Relaxed point defects in SnNa2S3 (C2/m)

Each is one defect in a periodic cell, named by the atoms that it adds and removes. Nearby atoms may have rearranged, and its site needn't be the most stable one. Unless it was free, the lattice is the bulk crystal's, which may come from another functional.

S in place of one Na atom (Na15S25Sn8, charge -4, atomic moments summing to 0.7 μB), loosely relaxed in r2SCAN+rVV10:
48
Lattice="-5.5359 -5.7457 6.5821 -5.5359 5.7457 6.5821 -7.7211 -5.7457 -6.5723" pbc="T T T"
Na -5.451 -3.947 -3.291
Na -8.608 -5.697 -3.134
S -4.67 -1.963 -1.639
S -10.847 -5.679 -1.516
S -11.04 -1.994 -1.502
S -11.278 -9.492 -1.413
S -7.834 -3.689 -1.436
Sn -13.147 -1.91 -0.115
Sn -9.934 -7.698 0.015
Sn -9.916 -3.818 0.032
Sn -6.587 -1.914 0.008
Sn -13.244 -9.563 0.072
S -12.013 -3.677 1.406
S -8.766 -2.009 1.464
S -1.836 -1.531 1.503
S -12.154 0.045 1.469
S -5.637 -0.006 1.499
S -12.186 -7.811 1.588
S -9.015 -5.659 1.577
S -5.655 -3.648 1.604
S -15.211 -3.339 2.448
Na -11.204 -5.725 3.244
Na -14.364 -7.631 3.3
Na -7.799 -3.883 3.304
Na -11.121 -1.894 3.279
Na -4.35 -1.896 3.292
Na -4.342 1.838 3.289
Na -7.689 -0.01 3.355
S -9.856 -0.185 5.005
S -6.517 2.082 5.012
S -6.433 -5.743 5.061
S -10.093 -3.755 5.099
S -6.74 -2.107 5.089
S -13.12 -5.736 5.192
S -13.258 -2.057 5.167
Na -8.931 -5.817 6.404
Sn -8.875 -2.024 6.523
Na -15.432 -5.681 6.579
Sn -12.209 -3.815 6.63
Na -5.549 -0.003 6.584
Na -12.143 -0.005 6.656
Sn -8.838 1.791 6.675
S -7.676 -3.905 7.987
S -7.905 -0.384 8.033
S -10.964 -2.124 8.077
S -14.214 -3.763 8.193
Na -9.892 0.116 9.814
Na -13.299 -1.848 9.941

S in place of one Sn atom (Na16S25Sn7, charge +2), loosely relaxed in r2SCAN+rVV10:
48
Lattice="-5.5359 -5.7457 6.5821 -5.5359 5.7457 6.5821 -7.7211 -5.7457 -6.5723" pbc="T T T"
Na -8.818 -5.762 -3.264
Na -5.523 -3.935 -3.276
S -11.165 -2.056 -1.481
S -4.54 -2.088 -1.478
S -11.392 -9.457 -1.35
S -10.889 -5.756 -1.446
S -7.85 -3.709 -1.446
Sn -9.975 -7.688 -0.015
Sn -9.95 -3.788 -0.008
Sn -6.626 -1.955 0.001
Na -9.927 -0.024 -0.009
Na -3.331 -0.024 0.006
S -12.21 -7.986 1.346
S -12.4 0.205 1.339
S -9.139 -5.783 1.474
S -5.411 -3.712 1.451
S -12.026 -3.57 1.494
S -8.712 -2.093 1.484
S -5.709 -0.011 1.462
Na -14.273 -3.981 3.211
Na -7.781 0.088 3.184
Na -14.384 -7.573 3.329
Na -7.734 -3.938 3.284
Na -10.985 -1.804 3.337
Na -4.423 -1.824 3.255
Na -11.014 -5.655 3.404
Na -4.517 1.765 3.382
S -13.086 -5.759 5.123
S -10.032 -3.663 5.14
S -13.43 -2.131 5.093
S -9.663 -0.036 5.111
S -6.777 2.178 5.088
S -6.394 -5.546 5.238
S -6.587 -2.235 5.238
Sn -12.169 -3.845 6.584
S -5.541 -3.78 6.578
Sn -8.82 -1.941 6.599
Na -12.165 -0.054 6.585
Na -5.538 0.064 6.579
Sn -8.848 1.954 6.595
Sn -5.536 3.849 6.575
S -7.417 -3.719 7.934
S -14.309 -3.669 8.026
S -7.903 -0.013 8.031
S -10.897 -2.139 8.08
S -7.625 3.684 8.067
Na -13.349 -1.805 9.824
Na -9.972 -0.02 9.848

S in place of one Sn atom (Na16S25Sn7, charge +1, atomic moments summing to 0.6 μB), loosely relaxed in r2SCAN+rVV10:
48
Lattice="-5.5359 -5.7457 6.5821 -5.5359 5.7457 6.5821 -7.7211 -5.7457 -6.5723" pbc="T T T"
Na -8.827 -5.752 -3.279
Na -5.534 -3.94 -3.288
S -10.884 -5.752 -1.456
S -7.849 -3.7 -1.451
S -11.152 -2.066 -1.473
S -4.539 -2.086 -1.481
S -11.329 -9.436 -1.387
Sn -9.977 -7.698 -0.012
Sn -9.95 -3.805 0.002
Sn -6.626 -1.956 0
Na -9.945 -0.006 0.003
Na -3.315 -0.007 0.001
S -12.176 -7.941 1.371
S -12.379 0.129 1.394
S -9.104 -5.783 1.468
S -5.415 -3.706 1.454
S -12.037 -3.605 1.481
S -8.712 -2.09 1.486
S -5.711 -0.007 1.455
Na -14.303 -3.966 3.237
Na -7.767 0.066 3.221
Na -14.379 -7.573 3.319
Na -7.725 -3.942 3.296
Na -11.021 -1.8 3.308
Na -4.43 -1.825 3.26
Na -4.487 1.782 3.35
Na -11.027 -5.686 3.367
S -13.086 -5.754 5.129
S -10.048 -3.667 5.121
S -13.421 -2.116 5.095
S -9.696 -0.034 5.119
S -6.764 2.145 5.1
S -6.417 -5.616 5.191
S -6.617 -2.193 5.215
Sn -12.167 -3.822 6.584
S -5.537 -3.768 6.579
Sn -8.818 -1.953 6.594
Na -12.168 -0.049 6.584
Na -5.538 0.054 6.578
Sn -8.847 1.941 6.587
Sn -5.537 3.869 6.577
S -14.289 -3.669 8.045
S -7.476 -3.696 7.969
S -7.912 -0.009 8.04
S -10.907 -2.12 8.073
S -7.639 3.676 8.062
Na -13.312 -1.795 9.853
Na -9.965 -0.009 9.867

Na in place of one S atom (Na17S23Sn8, charge +1), loosely relaxed in r2SCAN+rVV10:
48
Lattice="-5.5359 -5.7457 6.5821 -5.5359 5.7457 6.5821 -7.7211 -5.7457 -6.5723" pbc="T T T"
Na -5.392 -4.097 -3.27
Na -8.764 -5.775 -3.246
S -10.821 -5.68 -1.545
S -7.833 -3.628 -1.543
S -4.557 -2.093 -1.54
S -11.291 -2.118 -1.373
Sn -6.632 -1.938 -0.055
Sn -9.922 -3.881 0.001
Na -3.335 -0.025 0.034
Sn -13.308 -2.055 0.077
Sn -10.089 -7.694 0.253
S -5.394 -3.675 1.434
S -8.749 -2.057 1.404
S -12.335 -0.032 1.433
S -5.67 -0.048 1.421
S -8.894 -5.612 1.531
S -12.089 -3.856 1.495
Na -12.97 -7.194 1.654
Na -7.729 -0.077 3.244
Na -7.694 -3.838 3.253
Na -11.065 -1.898 3.284
Na -4.369 -1.836 3.301
Na -4.41 1.776 3.272
Na -14.381 -3.898 3.366
Na -10.737 -5.554 3.504
Na -14.813 -7.436 3.715
S -13.02 -5.757 5.023
S -16.797 -3.837 5.04
S -6.856 2.16 5.029
S -6.616 -5.909 5.051
S -10.003 -3.625 5.199
S -6.642 -2.056 5.151
S -9.731 -0.041 5.155
S -13.512 -2.104 5.283
Na -5.537 0.254 6.118
Sn -5.61 -4.123 6.27
Sn -8.881 1.951 6.542
Na -15.457 -5.724 6.584
Sn -12.182 -3.819 6.64
Sn -8.784 -1.91 6.625
Na -12.16 -0.016 6.574
S -7.797 -0.006 8.03
S -7.297 -3.541 8.081
S -10.861 -2.1 8.093
S -7.656 3.654 8.067
S -14.187 -3.829 8.158
Na -13.288 -1.817 9.724
Na -10.034 -0.008 9.794

Na in place of one S atom (Na17S23Sn8, charge +3), loosely relaxed in r2SCAN+rVV10:
48
Lattice="-5.5359 -5.7457 6.5821 -5.5359 5.7457 6.5821 -7.7211 -5.7457 -6.5723" pbc="T T T"
Na -8.804 -5.767 -3.319
Na -5.492 -4.152 -3.201
S -10.843 -5.798 -1.482
S -4.567 -2.179 -1.495
S -7.864 -3.762 -1.449
S -11.277 -2.131 -1.434
S -11.206 -9.318 -1.306
Sn -9.634 -7.677 -0.235
Sn -9.992 -3.836 -0.016
Sn -6.628 -2.018 -0.038
Na -3.303 -0.033 0.078
S -8.74 -2.14 1.424
S -5.745 -0.058 1.404
S -12.333 0.007 1.408
S -9.273 -5.897 1.473
S -12.098 -3.768 1.456
S -5.394 -3.729 1.493
Na -12.683 -6.347 2.094
Na -7.652 -3.896 3.242
Na -10.95 -1.885 3.213
Na -7.782 -0.021 3.218
Na -14.411 -3.89 3.34
Na -4.428 -1.838 3.253
Na -4.445 1.754 3.251
Na -14.735 -7.638 3.643
Na -10.53 -5.663 3.814
S -13.008 -5.809 4.968
S -6.533 -5.844 5.033
S -13.175 -2.084 5.003
S -6.861 2.167 5.031
S -9.928 -3.617 5.178
S -6.686 -2.107 5.153
S -9.7 -0.049 5.182
Na -5.639 0.174 6.089
Sn -5.696 -4.055 6.405
Na -15.46 -5.788 6.537
Sn -12.057 -3.857 6.562
Na -12.116 -0.031 6.622
Sn -8.861 1.912 6.592
Sn -5.603 3.734 6.6
Sn -8.782 -1.907 6.651
S -14.25 -3.692 7.928
S -7.447 -3.601 8.116
S -10.897 -2.116 8.078
S -7.767 -0.02 8.073
S -7.656 3.661 8.062
Na -13.263 -1.855 9.719
Na -9.966 -0.049 9.817

Na in place of one S atom (Na17S23Sn8, charge -1), relaxed in r2SCAN+rVV10:
48
Lattice="-5.5359 -5.7457 6.5821 -5.5359 5.7457 6.5821 -7.7211 -5.7457 -6.5723" pbc="T T T"
Na -8.814 -5.747 -3.332
Na -5.416 -4.133 -3.313
S -10.85 -5.679 -1.601
S -7.819 -3.699 -1.557
S -4.535 -2.117 -1.56
S -11.248 -2.138 -1.356
Sn -6.646 -1.96 -0.101
Sn -13.075 -9.499 0.028
Sn -10.09 -7.821 0.022
Sn -9.941 -3.933 0.011
Na -3.261 0.019 0.045
Sn -13.28 -1.924 0.076
S -5.384 -3.672 1.406
S -8.736 -2.083 1.372
S -5.677 -0.071 1.368
S -8.889 -5.62 1.549
S -12.09 -3.964 1.471
S -12.23 -0.246 1.61
Na -12.668 -6.755 1.93
Na -7.624 -3.874 3.245
Na -7.751 -0.109 3.233
Na -4.46 1.818 3.239
Na -14.348 -3.9 3.336
Na -11.082 -1.982 3.308
Na -4.393 -1.873 3.303
Na -14.84 -7.65 3.571
Na -10.616 -5.526 3.579
S -13.009 -5.834 4.924
S -16.593 -3.848 4.871
S -6.787 -2.026 5.016
S -6.818 2.214 5.038
S -6.431 -5.703 5.232
S -10.035 -3.618 5.204
S -13.396 -2.109 5.21
S -9.738 -0.022 5.183
Na -5.612 0.166 6.055
Na -15.469 -5.754 6.533
Sn -8.837 1.923 6.546
Sn -12.159 -3.794 6.644
Na -12.174 -0.013 6.569
Sn -8.761 -1.962 6.656
S -7.752 -0.041 8.033
S -14.164 -3.877 8.133
S -10.954 -2.019 8.087
S -7.657 3.64 8.05
S -7.782 -3.664 8.187
Na -13.263 -1.776 9.761
Na -9.992 -0.004 9.849

Na in place of one S atom (Na17S23Sn8, charge +2, atomic moments summing to 0.6 μB), loosely relaxed in r2SCAN+rVV10:
48
Lattice="-5.5359 -5.7457 6.5821 -5.5359 5.7457 6.5821 -7.7211 -5.7457 -6.5723" pbc="T T T"
Na -8.829 -5.749 -3.342
Na -5.482 -4.141 -3.221
S -11.072 -9.384 -1.452
S -10.856 -5.819 -1.485
S -7.873 -3.761 -1.479
S -4.567 -2.148 -1.508
S -11.274 -2.148 -1.408
Sn -9.644 -7.734 -0.296
Sn -6.644 -2.014 -0.058
Sn -9.996 -3.862 -0.012
Na -9.932 -0.054 -0.037
Sn -13.272 -9.6 0.052
Na -3.284 -0.019 0.057
S -9.229 -5.925 1.423
S -8.733 -2.171 1.431
S -5.755 -0.059 1.401
S -12.103 -3.84 1.453
S -5.401 -3.717 1.47
S -12.275 -0.101 1.518
Na -12.669 -6.492 2.023
Na -10.954 -1.907 3.21
Na -7.783 -0.046 3.244
Na -4.47 1.78 3.242
Na -14.385 -3.918 3.319
Na -7.622 -3.905 3.285
Na -4.447 -1.858 3.278
Na -14.782 -7.674 3.592
Na -10.581 -5.623 3.73
S -13.021 -5.828 4.967
S -13.152 -2.088 4.988
S -6.85 2.22 5.041
S -6.74 -2.061 5.116
S -6.419 -5.706 5.168
S -9.954 -3.622 5.164
S -9.715 -0.027 5.189
Na -5.666 0.189 6.08
Sn -12.064 -3.846 6.569
Na -12.135 -0.022 6.6
Sn -8.856 1.92 6.583
Sn -5.588 3.8 6.638
Sn -8.789 -1.922 6.65
S -14.255 -3.689 7.941
S -7.674 -3.668 8.149
S -10.938 -2.079 8.067
S -7.762 -0.034 8.066
S -7.669 3.651 8.069
Na -13.244 -1.799 9.754
Na -9.942 -0.01 9.845

Na in place of one Sn atom (Na17S24Sn7, charge -3), relaxed in r2SCAN+rVV10:
48
Lattice="-5.5359 -5.7457 6.5821 -5.5359 5.7457 6.5821 -7.7211 -5.7457 -6.5723" pbc="T T T"
Na -8.854 -5.697 -3.377
Na -5.564 -3.95 -3.347
S -10.836 -5.733 -1.488
S -7.845 -3.643 -1.485
S -11.14 -2.081 -1.462
S -4.519 -2.077 -1.454
Sn -10.017 -7.736 -0.013
Na -6.633 -5.701 0.002
Sn -9.966 -3.826 0.008
Sn -6.629 -1.927 -0.001
S -8.956 -5.705 1.43
S -12.069 -3.752 1.441
S -5.423 -3.646 1.486
S -8.735 -2.081 1.46
S -5.71 -0.004 1.455
S -11.914 -7.697 1.574
S -12.277 -0.17 1.575
Na -14.316 -7.578 3.198
Na -11.013 -5.753 3.271
Na -14.356 -3.889 3.314
Na -11.08 -1.866 3.291
Na -7.78 -0.008 3.318
Na -4.442 1.859 3.273
Na -7.693 -3.955 3.356
Na -4.475 -1.833 3.384
S -6.516 -5.919 5.012
S -16.511 -3.652 5.006
S -6.878 -1.952 5.014
S -13.085 -5.746 5.131
S -10.092 -3.693 5.101
S -13.34 -2.024 5.145
S -6.733 1.998 5.145
S -9.843 0.041 5.156
Na -15.555 -5.71 6.579
Na -8.777 -5.706 6.583
Sn -12.169 -3.777 6.584
Na -5.538 -3.827 6.58
Sn -8.776 -1.989 6.594
Na -5.537 -0.112 6.578
Sn -8.835 1.916 6.58
Sn -5.534 3.896 6.58
S -10.991 -2.027 8.02
S -7.653 3.66 8.045
S -14.247 -3.699 8.064
S -7.959 0.011 8.073
S -7.827 -3.653 8.16
Na -13.254 -1.865 9.873
Na -9.942 0.054 9.959

Na in place of one Sn atom (Na17S24Sn7, charge -2, atomic moments summing to 0.6 μB), loosely relaxed in r2SCAN+rVV10:
48
Lattice="-5.5359 -5.7457 6.5821 -5.5359 5.7457 6.5821 -7.7211 -5.7457 -6.5723" pbc="T T T"
Na -8.862 -5.698 -3.369
Na -5.547 -3.949 -3.334
S -10.845 -5.721 -1.48
S -7.834 -3.649 -1.497
S -11.151 -2.088 -1.453
S -4.514 -2.078 -1.455
Sn -9.982 -7.727 -0.047
Na -6.63 -5.707 0.002
Sn -9.94 -3.822 -0.006
Sn -6.632 -1.934 -0.001
S -8.969 -5.713 1.43
S -12.06 -3.731 1.451
S -5.429 -3.65 1.493
S -8.745 -2.075 1.462
S -5.725 -0.013 1.461
S -11.895 -7.693 1.561
S -12.274 -0.18 1.568
Na -14.318 -7.57 3.206
Na -10.995 -5.741 3.294
Na -7.712 -3.953 3.332
Na -14.356 -3.898 3.318
Na -11.052 -1.86 3.319
Na -7.801 0.005 3.295
Na -4.44 1.848 3.27
Na -4.473 -1.824 3.377
S -6.526 -5.922 5.017
S -16.521 -3.646 5.005
S -6.898 -1.954 5.026
S -13.072 -5.751 5.126
S -10.08 -3.695 5.115
S -13.326 -2.031 5.131
S -6.736 2.012 5.133
S -9.825 0.034 5.156
Na -15.536 -5.71 6.554
Na -8.8 -5.712 6.612
Sn -12.164 -3.785 6.585
Na -5.535 -3.82 6.58
Sn -8.818 -1.983 6.627
Na -5.537 -0.11 6.58
Sn -8.853 1.923 6.594
Sn -5.54 3.86 6.577
S -14.255 -3.697 8.046
S -11.003 -2.031 8.041
S -7.642 3.656 8.043
S -7.952 0.016 8.062
S -7.815 -3.648 8.16
Na -13.282 -1.863 9.849
Na -9.934 0.05 9.954

Sn in place of one S atom (Na16S23Sn9, charge -2), loosely relaxed in r2SCAN+rVV10:
48
Lattice="-5.5359 -5.7457 6.5821 -5.5359 5.7457 6.5821 -7.7211 -5.7457 -6.5723" pbc="T T T"
Na -8.904 -5.647 -3.457
Na -5.725 -4.337 -2.969
S -10.994 -5.589 -1.687
S -4.571 -2.116 -1.481
S -7.9 -3.76 -1.436
S -11.19 -2.086 -1.406
Sn -9.977 -7.7 -0.858
Sn -13.185 -9.494 0.03
Sn -9.971 -3.819 0.032
Sn -6.667 -1.911 -0.019
Na -3.334 0.021 0.043
Sn -13.279 -1.93 0.063
S -5.495 -3.736 1.411
S -12.076 -3.833 1.454
S -8.763 -2.074 1.46
S -5.692 -0.14 1.532
S -12.252 -0.219 1.561
Sn -10.816 -7.701 1.742
S -9.05 -5.648 1.658
Na -14.234 -3.976 3.212
Na -4.584 -1.883 3.222
Na -4.491 1.879 3.193
Na -10.957 -1.928 3.264
Na -7.773 0 3.324
Na -14.53 -7.613 3.385
Na -7.724 -3.874 3.37
Na -11.004 -5.393 3.614
S -16.555 -3.815 4.628
S -13.343 -1.832 4.767
S -13.194 -5.939 5.015
S -6.786 -1.963 5.066
S -6.768 2.118 5.125
S -6.432 -5.715 5.197
S -9.936 -3.618 5.167
S -9.762 -0.034 5.219
Na -5.574 0.027 6.44
Na -15.494 -5.663 6.58
Na -12.243 -0.089 6.632
Sn -8.875 1.929 6.606
Sn -12.226 -3.783 6.672
Sn -8.826 -1.927 6.656
S -7.836 0.015 8.044
S -7.715 -3.647 8.123
S -7.674 3.67 8.056
S -10.888 -1.9 8.18
S -14.685 -3.758 8.528
Na -9.982 -0.023 9.835
Na -13.204 -1.803 9.87

Sn in place of one Na atom (Na15S24Sn9, charge +3), loosely relaxed in r2SCAN+rVV10:
48
Lattice="-5.5359 -5.7457 6.5821 -5.5359 5.7457 6.5821 -7.7211 -5.7457 -6.5723" pbc="T T T"
Na -8.877 -5.747 -3.271
Na -5.545 -3.948 -3.274
S -7.861 -3.688 -1.479
S -4.52 -2.101 -1.512
S -11.174 -9.398 -1.398
S -11.068 -5.743 -1.401
S -11.171 -2.091 -1.39
Sn -9.88 -7.712 0.024
Na -6.629 -5.746 0.004
Sn -9.878 -3.781 0.025
Sn -6.629 -1.925 0.002
Na -9.922 0.001 0.048
S -12.148 -7.635 1.426
S -9.06 -5.748 1.419
S -12.15 -3.858 1.426
S -5.714 0 1.446
S -5.403 -3.689 1.483
S -8.735 -2.105 1.52
S -12.347 -0.001 1.511
Na -4.4 -1.823 3.23
Na -7.799 0 3.219
Na -4.403 1.827 3.238
Na -7.713 -3.949 3.285
Na -11.081 -1.796 3.307
Na -14.394 -7.574 3.353
Na -10.997 -5.747 3.37
Na -14.389 -3.921 3.354
S -13.081 -5.745 5.143
S -6.448 -5.745 5.079
S -10.062 -3.641 5.07
S -13.393 -2.058 5.107
S -6.644 -1.886 5.162
S -9.734 0.002 5.171
S -6.647 1.889 5.165
Na -8.875 -5.745 6.538
Sn -5.536 -3.871 6.58
Sn -12.167 -3.821 6.589
Sn -8.915 -1.964 6.563
Sn -5.537 -0.001 6.582
Sn -8.916 1.965 6.566
Sn -5.538 3.872 6.58
S -7.624 -3.656 7.981
S -7.727 -0.001 7.992
S -7.621 3.654 7.985
S -14.275 -3.645 8.101
S -10.932 -2.058 8.068
Na -13.249 -1.799 9.865
Na -9.916 -0.001 9.863

Sn in place of one Na atom (Na15S24Sn9, charge +1), loosely relaxed in r2SCAN+rVV10:
48
Lattice="-5.5359 -5.7457 6.5821 -5.5359 5.7457 6.5821 -7.7211 -5.7457 -6.5723" pbc="T T T"
Na -8.836 -5.66 -3.282
Na -5.504 -3.929 -3.28
S -11.134 -9.412 -1.505
S -7.819 -3.671 -1.474
S -10.871 -5.732 -1.435
S -11.154 -2.096 -1.445
S -4.501 -2.077 -1.446
Sn -9.976 -7.664 0.004
Na -6.61 -5.719 0.012
Sn -9.896 -3.813 -0.004
Sn -6.611 -1.957 0.026
Sn -13.228 -1.916 0.014
Na -9.941 -0.005 0.007
S -9.023 -5.757 1.447
S -12.049 -7.841 1.465
S -12.076 -3.668 1.534
S -5.398 -3.673 1.49
S -8.731 -2.091 1.484
S -2.102 -2.035 1.535
S -12.332 0.016 1.453
S -5.71 0.001 1.477
Na -14.374 -7.564 3.294
Na -11.034 -5.776 3.302
Na -7.739 -3.951 3.294
Sn -14.364 -3.837 3.296
Na -11.008 -1.775 3.271
Na -4.471 -1.784 3.31
Na -7.745 0.008 3.291
Na -4.441 1.813 3.287
S -13.075 -5.777 5.128
S -6.454 -5.749 5.143
S -10.085 -3.67 5.089
S -6.749 -2.084 5.096
S -13.376 -2.039 5.057
S -9.769 -0.002 5.115
S -6.759 2.098 5.164
Na -8.872 -5.72 6.569
Sn -12.139 -3.839 6.594
Sn -5.584 -3.805 6.592
Sn -8.863 -1.96 6.555
Na -5.54 -0.006 6.58
Sn -8.875 1.911 6.576
S -14.256 -3.649 8.003
S -10.972 -2.072 8.028
S -7.943 -0.03 8.037
S -7.666 -3.678 8.054
Na -13.276 -1.811 9.876
Na -9.973 -0.035 9.876

Sn in place of one Na atom (Na15S24Sn9, charge +2, atomic moments summing to 0.7 μB), loosely relaxed in r2SCAN+rVV10:
48
Lattice="-5.5359 -5.7457 6.5821 -5.5359 5.7457 6.5821 -7.7211 -5.7457 -6.5723" pbc="T T T"
Na -8.845 -5.746 -3.287
Na -5.525 -3.949 -3.272
S -7.85 -3.68 -1.475
S -4.521 -2.091 -1.49
S -11.17 -9.409 -1.428
S -10.95 -5.743 -1.447
S -11.164 -2.079 -1.424
Sn -9.898 -7.71 0.011
Na -6.629 -5.746 0.004
Sn -9.896 -3.779 0.016
Sn -6.629 -1.924 0.002
Na -9.924 -0.001 0.02
S -9.058 -5.747 1.427
S -12.094 -7.742 1.469
S -12.094 -3.752 1.468
S -5.412 -3.682 1.479
S -8.731 -2.092 1.503
S -12.332 0.001 1.483
S -5.715 -0.001 1.456
Na -4.406 -1.824 3.247
Na -7.788 0.004 3.232
Na -14.392 -7.571 3.34
Na -7.729 -3.952 3.283
Na -14.388 -3.921 3.344
Na -11.067 -1.794 3.306
Na -4.403 1.825 3.25
Na -11.004 -5.75 3.358
S -13.079 -5.746 5.133
S -6.463 -5.746 5.105
S -10.065 -3.652 5.087
S -13.383 -2.063 5.111
S -6.7 -1.994 5.121
S -6.701 1.997 5.122
S -9.738 0 5.161
Na -8.87 -5.745 6.569
Sn -5.538 -3.851 6.581
Sn -12.167 -3.823 6.587
Sn -8.898 -1.965 6.574
Sn -5.537 0 6.581
Sn -8.897 1.962 6.578
Sn -5.535 3.851 6.581
S -7.632 -3.666 8.013
S -7.843 -0.002 8.037
S -7.625 3.662 8.017
S -14.274 -3.656 8.08
S -10.944 -2.067 8.063
Na -13.27 -1.797 9.861
Na -9.95 0 9.875

One Na vacancy (Na31S48Sn16, charge -1), relaxed in r2SCAN+rVV10:
95
Lattice="13.257 0 -0.0098 6.6285 11.4914 -0.0049 -4.4432 0 13.1593" pbc="T T T"
Na 9.948 -0.001 0.007
Sn 6.63 1.922 0.007
Sn 13.256 1.928 -0.005
Sn 3.316 3.815 0.003
Sn 9.947 3.834 -0.008
Na 6.63 5.743 0.004
Na 13.26 5.748 0.005
Sn 9.967 7.667 -0.002
Sn 13.25 9.535 -0.005
Sn 6.636 9.555 0.003
Na 9.957 11.469 0.003
S 10.866 5.716 1.411
S 14.49 7.808 1.428
S 11.168 9.377 1.447
S 4.513 2.064 1.468
S 11.156 2.082 1.47
S 7.825 3.665 1.464
S 14.463 3.664 1.459
S 4.236 5.739 1.465
S 7.838 7.813 1.462
S 17.784 9.418 1.456
S 7.566 11.487 1.456
S 14.186 11.48 1.451
Na 2.204 1.814 3.292
Na 8.832 1.814 3.277
Na 5.517 3.925 3.285
Na 12.145 4.021 3.28
Na 8.902 5.791 3.3
Na 15.39 5.791 3.259
Na 5.519 7.561 3.284
Na 8.888 9.64 3.27
Na 15.403 9.64 3.29
Na 12.147 11.398 3.28
Na 5.518 11.49 3.285
S -0.12 2.082 5.1
S 6.523 2.064 5.102
S 3.21 3.664 5.105
S 9.83 3.663 5.101
S 6.8 5.74 5.104
S 13.427 5.717 5.148
S 3.199 7.813 5.107
S 9.804 7.809 5.131
S 6.509 9.418 5.103
S 13.125 9.377 5.112
S 10.108 11.48 5.108
S 16.727 11.487 5.103
Na 1.088 -0.001 6.562
Sn 4.406 1.922 6.563
Sn 11.037 1.927 6.565
Sn 1.089 3.834 6.578
Sn 7.719 3.815 6.566
Na 4.406 5.743 6.564
Na 11.033 5.748 6.554
Sn 7.736 7.68 6.574
Sn 14.326 7.666 6.561
Sn 11.043 9.535 6.565
Sn 4.4 9.555 6.566
Na 14.336 11.469 6.557
S 5.327 -0.001 8.033
S 2.289 2.076 8.037
S 8.92 2.063 8.033
S 5.607 3.664 8.036
S 12.23 3.659 8.05
S 8.645 5.731 8.039
S 5.616 7.818 8.035
S 15.554 9.408 8.037
S 5.333 11.485 8.028
S 2.035 5.752 8.055
S 12.232 7.806 8.068
S 8.925 9.431 8.053
Na -0.017 1.812 9.87
Na 6.61 1.812 9.858
Na 3.296 3.927 9.865
Na 9.925 3.922 9.86
Na -0.012 5.741 9.868
Na 6.605 5.742 9.86
Na 3.298 7.56 9.864
Na 9.926 7.561 9.859
Na 6.614 9.675 9.861
Na 13.236 9.675 9.859
Na 3.297 11.484 9.864
Na 9.925 11.489 9.86
S 1.265 0 11.695
S -2.327 2.063 11.696
S 4.304 2.076 11.692
S 0.985 3.664 11.693
S 7.619 3.659 11.668
S 11.205 5.732 11.679
S 4.558 5.753 11.673
S 0.978 7.818 11.693
S 7.618 7.806 11.651
S 4.296 9.409 11.681
S 10.924 9.431 11.665
S 14.517 11.486 11.69
Sn 12.114 7.68 13.145
